Relaxed crystal structures

Al2AsP (P-4m2), relaxed in HSE06:
{"group": "P-4m2", "cell": {"a": 3.943, "c": 5.578}, "sites": [["Al", "2g", 0, 0.5, 0.2586], ["As", "1a", 0, 0, 0], ["P", "1c", 0.5, 0.5, 0.5]]}

Ga2SbP (P-4m2), relaxed in HSE06:
{"group": "P-4m2", "cell": {"a": 4.096, "c": 5.821}, "sites": [["Ga", "2g", 0, 0.5, 0.2757], ["Sb", "1a", 0, 0, 0], ["P", "1c", 0.5, 0.5, 0.5]]}

Ga2AsP (P-4m2), relaxed in HSE06:
{"group": "P-4m2", "cell": {"a": 3.938, "c": 5.574}, "sites": [["Ga", "2g", 0, 0.5, 0.2586], ["As", "1a", 0, 0, 0], ["P", "1c", 0.5, 0.5, 0.5]]}
